Relaxed crystal structures

Sr2Sc2Ge2O (I4/mmm), relaxed in HSE06:
{"group": "I4/mmm", "cell": {"a": 4.396, "c": 16.405}, "sites": [["Sr", "4e", 0, 0, 0.1702], ["Sc", "4c", 0, 0.5, 0], ["Ge", "4e", 0, 0, 0.3834], ["O", "2a", 0, 0, 0]]}

Ba2Ge2Te5 (Pna21), relaxed in HSE06:
{"group": "Pna2_1", "cell": {"a": 13.546, "b": 9.262, "c": 10.077}, "sites": [["Ba", "4a", 0.1647, 0.1033, 0], ["Ba", "4a", 0.1817, 0.0596, 0.4833], ["Ge", "4a", 0.0227, 0.3227, 0.6917], ["Ge", "4a", 0.0646, 0.5263, 0.3572], ["Te", "4a", 0.0046, 0.9513, 0.2369], ["Te", "4a", 0.052, 0.6732, 0.9521], ["Te", "4a", 0.0855, 0.7027, 0.5521], ["Te", "4a", 0.2109, 0.3784, 0.2649], ["Te", "4a", 0.2129, 0.3432, 0.7177]]}
